Relaxed surfaces of KNbO3 (P4mm)

Miller indices refer to the conventional cell with roughly a = 4.0 Å, c = 4.1 Å. A slab's termination, or an adsorbate's site, needn't be the most stable one. Unless it was free, the lattice is the bulk crystal's, which may come from another functional.

A (001) slab (4 K, 4 Nb and 12 O atoms), relaxed in r2SCAN with the first 10 atoms held:
20
Lattice="3.9754 0 0 0 3.9754 0 0 0 30.0457" pbc="T T F"
O 1.988 0 11.887
O 0 1.988 11.887
Nb 1.988 1.988 12.068
O 1.988 1.988 13.913
K 0 0 14.051
O 1.988 0 15.995
O 0 1.988 15.995
Nb 1.988 1.988 16.175
O 1.988 1.988 18.02
K 0 0 18.158
O 1.988 0 7.687
O 0 1.988 7.687
Nb 1.988 1.988 7.952
O 1.988 1.988 9.759
K 0 0 9.904
O 1.988 0 20.144
O 0 1.988 20.144
Nb 1.988 1.988 20.352
O 1.988 1.988 22.166
K 0 0 22.306

A (210) slab (12 K, 12 Nb and 36 O atoms), relaxed in r2SCAN:
60
Lattice="8.2146 0 0 0 8.8892 0 0 0 26.227" pbc="T T F"
O 1.191 2.82 7.534
O 6.798 3.354 7.557
K 0.104 8.798 7.631
K 4.194 5.762 8.174
O 4.051 2.893 8.325
O 1.964 7.009 8.649
O 6.338 7.047 8.611
Nb 5.879 2.612 8.84
Nb 2.257 2.515 8.88
K 0.013 5.19 9.14
O 6.316 0.845 9.296
O 1.959 0.787 9.481
Nb 6.326 7.81 10.233
O 1.873 3.599 10.331
Nb 2.219 7.761 10.265
O 4.096 7.945 10.318
O 6.179 3.564 10.386
O 8.182 7.963 10.444
O 6.127 6.213 11.32
K 0.032 1.704 11.358
O 2.022 6.195 11.356
K 4.169 1.675 11.456
O 6.147 0.073 12.229
O 4.049 4.385 12.196
O 8.143 4.426 12.214
O 2.066 8.886 12.237
Nb 2.197 4.471 12.323
Nb 6.292 4.522 12.326
O 2.005 2.644 13.073
K 0.083 7.117 13.12
K 4.19 7.106 13.107
O 6.112 2.69 13.154
Nb 2.185 0.811 13.901
Nb 6.305 0.863 13.905
O 4.036 0.907 14.013
O 8.156 0.948 14.031
O 2.04 5.26 13.998
O 6.173 5.337 13.99
K 0.061 3.658 14.771
K 4.139 3.63 14.869
O 2.02 8.009 14.907
O 6.13 8.028 14.871
O 2.072 1.769 15.841
O 4.075 6.26 15.783
O 5.981 1.734 15.896
O 8.204 6.277 15.909
Nb 2.218 6.413 15.994
Nb 6.326 6.461 15.962
O 6.066 4.546 16.746
O 2.209 4.489 16.931
K 4.121 0.143 17.087
Nb 6.365 2.818 17.347
Nb 1.772 2.722 17.387
O 2.231 7.176 17.616
O 6.071 7.214 17.578
O 8.158 2.44 17.902
K 0.087 8.461 18.053
K 4.211 5.425 18.596
O 2.69 1.979 18.67
O 5.298 2.513 18.693

A (211) slab (7 K, 7 Nb and 21 O atoms), relaxed in r2SCAN with the first 13 atoms held:
35
Lattice="5.7161 0 0 -0.1866 6.96 0 0 0 26.9698" pbc="T T F"
Nb 0.145 1.02 11.931
K 0.001 4.541 11.903
O 2.78 4.604 11.859
O 1.284 6.927 12.664
O 4.162 6.911 12.675
K 2.952 2.196 13.534
O 0.015 2.259 13.49
Nb 2.909 5.636 13.562
O 1.397 4.567 14.306
O 4.235 4.582 14.295
O 2.78 6.874 15.122
Nb 0.145 3.291 15.194
K 0.001 6.811 15.166
O -0.001 6.317 7.318
K 0.08 1.961 8.09
O 2.8 2.011 8.746
Nb -0.027 5.516 8.88
O 4.186 4.451 9.222
O 1.448 4.458 9.266
Nb 2.907 3.134 10.117
K 2.806 6.762 10.244
O -0.1 6.889 10.194
O 1.391 2.237 11.101
O 4.293 2.229 11.07
O 1.464 2.22 15.975
O 4.378 2.237 15.967
K 2.899 4.573 16.757
Nb 3.035 1.182 16.887
O 0.007 4.468 16.897
O 1.488 6.86 17.784
O 4.225 6.936 17.771
O 2.903 2.337 18.245
Nb -0.011 5.842 18.181
K 0.139 2.45 18.954
O 0.002 5.058 19.752
